Relaxed surfaces of Tb2Ir2In (C2/c)

Miller indices refer to the conventional cell with roughly a = 10.2 Å, b = 5.5 Å, c = 8.1 Å, beta = 106.1°. A slab's termination, or an adsorbate's site, needn't be the most stable one. Unless it was free, the lattice is the bulk crystal's, which may come from another functional.

A (11-1) slab (6 In, 12 Ir and 12 Tb atoms), relaxed in r2SCAN:
30
Lattice="5.7788 0 0 1.0622 8.6126 0 0 0 27.622" pbc="T T F"
In 3.286 5.645 7.682
Tb 3.37 2.353 8.182
Ir 3.16 8.142 8.671
Tb 6.237 7.009 8.764
Ir 5.069 4.345 9.349
Ir 1.777 4.202 9.532
Tb 0.614 1.531 10.135
Ir 3.686 0.378 10.407
Tb 3.49 6.281 10.896
In 3.57 3.028 11.253
In 6.457 7.659 12.06
Tb 0.707 4.396 12.293
Ir 5.353 1.705 12.865
Tb 2.624 0.466 13.135
Ir 2.482 6.431 13.688
Ir 4.949 6.304 13.934
Tb 3.744 3.656 14.487
Ir 1.015 2.417 14.757
Tb 6.723 8.339 15.329
In 0.973 5.076 15.562
In 2.798 1.094 16.369
Tb 3.94 6.454 16.726
Ir 2.683 3.744 17.215
Tb 5.754 2.591 17.487
Ir 5.653 8.533 18.09
Ir 2.361 8.39 18.273
Tb 1.194 5.726 18.858
Ir 4.27 4.593 18.951
Tb 2.998 1.769 19.44
In 4.144 7.089 19.94

A (101) slab (8 In, 16 Ir and 16 Tb atoms), relaxed in r2SCAN:
40
Lattice="5.4762 0 0 0 14.801 0 0 0 24.4314" pbc="T T F"
In 4.737 3.349 8.002
Ir 4.735 6.038 7.99
In 3.478 10.749 8.002
Ir 3.479 13.439 7.99
Tb 1.908 1.317 8.056
Tb 0.83 8.717 8.056
Tb 1.947 5.273 8.496
Tb 0.791 12.673 8.496
Ir 4.619 0.767 8.773
Ir 3.595 8.168 8.773
Ir 0.956 2.913 10.241
Ir 1.783 10.314 10.241
Tb 4.684 5.788 10.646
Tb 3.53 13.188 10.646
In 0.818 0.255 10.894
In 1.92 7.656 10.894
Tb 3.666 2.169 11.087
Tb 4.548 9.569 11.087
Ir 1.969 4.937 11.318
Ir 0.769 12.337 11.318
Ir 3.507 7.354 13.113
Ir 4.707 14.755 13.113
Tb 0.928 2.721 13.344
Tb 1.81 10.122 13.344
In 3.556 4.635 13.537
In 4.658 12.035 13.537
Tb 0.792 6.503 13.785
Tb 1.946 13.903 13.785
Ir 3.694 1.977 14.19
Ir 4.521 9.377 14.19
Ir 1.881 4.123 15.659
Ir 0.857 11.523 15.659
Tb 3.53 7.018 15.935
Tb 4.685 14.418 15.935
In 1.999 1.541 16.43
Tb 4.646 3.574 16.376
Ir 0.741 6.252 16.441
In 0.739 8.942 16.43
Tb 3.569 10.974 16.376
Ir 1.997 13.653 16.441

A (010) slab (8 In, 16 Ir and 16 Tb atoms), relaxed in r2SCAN:
40
Lattice="8.1506 0 0 3.0087 9.723 0 0 0 24.6492" pbc="T T F"
In 2.038 0 7.339
Tb 2.414 3.464 7.875
Tb 4.67 6.259 7.875
Ir 4.253 1.295 7.962
Ir 2.831 8.428 7.962
In 7.617 4.862 8.583
Tb 7.35 1.367 8.695
Tb 7.884 8.356 8.695
Ir 5.243 3.502 8.822
Ir 9.992 6.221 8.822
Ir 1.156 3.449 10.335
Ir 5.928 6.274 10.335
Tb 3.323 1.398 10.459
In 3.542 4.862 10.542
Tb 3.761 8.325 10.459
Ir 8.454 1.377 11.414
Tb 6.332 3.444 11.425
Tb 8.903 6.279 11.425
Ir 6.781 8.346 11.414
In 6.113 0 11.523
In 2.038 0 13.126
Ir 4.379 1.377 13.236
Tb 2.256 3.444 13.224
Tb 4.828 6.279 13.224
Ir 2.705 8.346 13.236
In 7.617 4.862 14.107
Tb 7.399 1.398 14.19
Tb 7.836 8.325 14.19
Ir 5.231 3.449 14.315
Ir 10.004 6.274 14.315
Ir 1.167 3.502 15.827
Ir 5.917 6.221 15.827
Tb 3.275 1.367 15.954
Tb 3.809 8.356 15.954
In 3.542 4.862 16.066
Ir 8.329 1.295 16.687
Ir 6.906 8.428 16.687
Tb 6.489 3.464 16.775
Tb 8.745 6.259 16.775
In 6.113 0 17.31

A (001) slab (8 In, 16 Ir and 16 Tb atoms), relaxed in r2SCAN:
40
Lattice="5.4762 0 0 0 10.1779 0 0 0 30.9528" pbc="T T F"
In 1.775 0.685 7.691
Tb 4.587 9.073 8.622
Tb 1.834 3.963 8.67
Ir 1.84 8.804 9.5
Ir 3.5 1.403 9.674
Ir 4.684 3.606 9.714
Ir 0.912 6.483 9.813
Tb 3.655 6.169 10.747
Tb 0.875 1.13 10.822
In 3.535 9.583 11.55
In 0.878 4.491 11.659
Tb 3.642 2.794 12.345
Tb 0.879 7.851 12.311
Ir 3.597 7.562 13.402
Ir 0.869 2.461 13.486
Ir 1.908 0.215 13.638
Ir 4.644 5.325 13.66
Tb 1.886 5.003 14.711
Tb 4.617 10.095 14.651
In 4.646 3.287 15.495
In 1.908 8.365 15.458
Tb 4.624 6.65 16.242
Tb 1.879 1.557 16.302
Ir 4.646 1.26 17.315
Ir 1.905 6.328 17.293
Ir 3.607 9.192 17.467
Ir 0.859 4.09 17.551
Tb 3.617 3.801 18.642
Tb 0.904 8.859 18.608
In 3.616 7.161 19.294
In 0.797 2.069 19.403
Tb 3.613 0.345 20.13
Tb 0.917 5.484 20.206
Ir 3.65 5.169 21.14
Ir 1.946 8.046 21.239
Ir 0.762 0.072 21.279
Ir 4.578 2.849 21.453
Tb 1.849 2.58 22.331
Tb 4.572 7.69 22.283
In 4.514 0.79 23.262
